Relaxed surfaces of MoAlB (Cmcm)

Miller indices refer to the conventional cell with roughly a = 3.2 Å, b = 14.0 Å, c = 3.1 Å. A slab's termination, or an adsorbate's site, needn't be the most stable one. Unless it was free, the lattice is the bulk crystal's, which may come from another functional.

A (010) slab (4 Al, 4 B and 4 Mo atoms), relaxed in r2SCAN:
12
Lattice="3.0976 0 0 0 3.2026 0 0 0 27.119" pbc="T T F"
Al 0.774 0 7.303
Mo 2.323 1.601 8.828
B 0.774 0 9.591
B 2.323 0 10.533
Mo 0.774 1.601 11.311
Al 2.323 0 12.839
Al 0.774 1.601 14.28
Mo 2.323 0 15.808
B 0.774 1.601 16.586
B 2.323 1.601 17.528
Mo 0.774 0 18.291
Al 2.323 1.601 19.816

A (010) slab with H added as an adsorbate (16 Al, 16 B, 1 H and 16 Mo atoms), relaxed in r2SCAN with the first 32 atoms held:
49
Lattice="0 6.4053 0 -6.1952 -3.2026 0 0 0 27.119" pbc="T T F"
Al -5.421 0 6.053
Al -2.323 0 6.053
Al -5.421 3.203 6.053
Al -2.323 3.203 6.053
Mo -3.872 -1.601 7.578
Mo -3.872 1.601 7.578
Mo -0.774 1.601 7.578
Mo -0.774 4.804 7.578
B -5.421 0 8.341
B -2.323 0 8.341
B -5.421 3.203 8.341
B -2.323 3.203 8.341
B -3.872 0 9.283
B -0.774 0 9.283
B -3.872 3.203 9.283
B -0.774 3.203 9.283
Mo -5.421 -1.601 10.061
Mo -5.421 1.601 10.061
Mo -2.323 1.601 10.061
Mo -2.323 4.804 10.061
Al -3.872 0 11.589
Al -0.774 0 11.589
Al -3.872 3.203 11.589
Al -0.774 3.203 11.589
Al -5.421 -1.601 13.03
Al -5.421 1.601 13.03
Al -2.323 1.601 13.03
Al -2.323 4.804 13.03
Mo -3.872 0 14.558
Mo -0.774 0 14.558
Mo -3.872 3.203 14.558
Mo -0.774 3.203 14.558
B -5.418 -1.601 15.344
B -5.421 1.601 15.336
B -2.323 1.601 15.336
B -2.326 4.804 15.344
B -3.872 -1.601 16.299
B -3.872 1.601 16.273
B -0.783 1.601 16.272
B -0.766 4.804 16.272
Mo -5.409 -0.006 17.047
Mo -2.335 -0.006 17.047
Mo -5.409 3.208 17.047
Mo -2.335 3.208 17.047
Al -3.872 1.601 18.547
Al -0.777 1.601 18.545
Al -0.772 4.804 18.545
Al -3.872 -1.601 18.788
H -3.872 -1.601 20.383

A (010) slab (16 Al, 16 B and 16 Mo atoms), relaxed in HSE06+D4 with the first 32 atoms held:
48
Lattice="0 6.4053 0 -6.1952 -3.2026 0 0 0 27.119" pbc="T T F"
Al -5.421 0 6.053
Al -2.323 0 6.053
Al -5.421 3.203 6.053
Al -2.323 3.203 6.053
Mo -3.872 -1.601 7.578
Mo -3.872 1.601 7.578
Mo -0.774 1.601 7.578
Mo -0.774 4.804 7.578
B -5.421 0 8.341
B -2.323 0 8.341
B -5.421 3.203 8.341
B -2.323 3.203 8.341
B -3.872 0 9.283
B -0.774 0 9.283
B -3.872 3.203 9.283
B -0.774 3.203 9.283
Mo -5.421 -1.601 10.061
Mo -5.421 1.601 10.061
Mo -2.323 1.601 10.061
Mo -2.323 4.804 10.061
Al -3.872 0 11.589
Al -0.774 0 11.589
Al -3.872 3.203 11.589
Al -0.774 3.203 11.589
Al -5.421 -1.601 13.03
Al -5.421 1.601 13.03
Al -2.323 1.601 13.03
Al -2.323 4.804 13.03
Mo -3.872 0 14.558
Mo -0.774 0 14.558
Mo -3.872 3.203 14.558
Mo -0.774 3.203 14.558
B -5.421 -1.601 15.306
B -5.421 1.601 15.306
B -2.323 1.601 15.306
B -2.323 4.804 15.306
B -3.872 -1.601 16.243
B -3.872 1.601 16.243
B -0.774 1.601 16.243
B -0.774 4.804 16.243
Mo -5.421 0 16.986
Mo -2.323 0 16.986
Mo -5.421 3.203 16.986
Mo -2.323 3.203 16.986
Al -3.872 -1.601 18.497
Al -3.872 1.601 18.497
Al -0.774 1.601 18.497
Al -0.774 4.804 18.497

A (010) slab with H added as an adsorbate (16 Al, 16 B, 1 H and 16 Mo atoms), relaxed in HSE06+D4 with the first 32 atoms held:
49
Lattice="0 6.4053 0 -6.1952 -3.2026 0 0 0 27.119" pbc="T T F"
Al -5.421 0 6.053
Al -2.323 0 6.053
Al -5.421 3.203 6.053
Al -2.323 3.203 6.053
Mo -3.872 -1.601 7.578
Mo -3.872 1.601 7.578
Mo -0.774 1.601 7.578
Mo -0.774 4.804 7.578
B -5.421 0 8.341
B -2.323 0 8.341
B -5.421 3.203 8.341
B -2.323 3.203 8.341
B -3.872 0 9.283
B -0.774 0 9.283
B -3.872 3.203 9.283
B -0.774 3.203 9.283
Mo -5.421 -1.601 10.061
Mo -5.421 1.601 10.061
Mo -2.323 1.601 10.061
Mo -2.323 4.804 10.061
Al -3.872 0 11.589
Al -0.774 0 11.589
Al -3.872 3.203 11.589
Al -0.774 3.203 11.589
Al -5.421 -1.601 13.03
Al -5.421 1.601 13.03
Al -2.323 1.601 13.03
Al -2.323 4.804 13.03
Mo -3.872 0 14.558
Mo -0.774 0 14.558
Mo -3.872 3.203 14.558
Mo -0.774 3.203 14.558
B -5.416 -1.601 15.319
B -5.421 1.601 15.309
B -2.323 1.601 15.309
B -2.328 4.804 15.319
B -3.872 1.601 16.245
B -0.781 1.601 16.24
B -0.768 4.804 16.24
B -3.872 -1.601 16.271
Mo -5.412 -0.002 16.994
Mo -2.332 -0.002 16.994
Mo -5.412 3.205 16.994
Mo -2.332 3.205 16.994
Al -3.872 1.601 18.494
Al -0.768 1.601 18.487
Al -0.78 4.804 18.487
Al -3.872 -1.601 18.716
H -3.872 -1.601 20.31
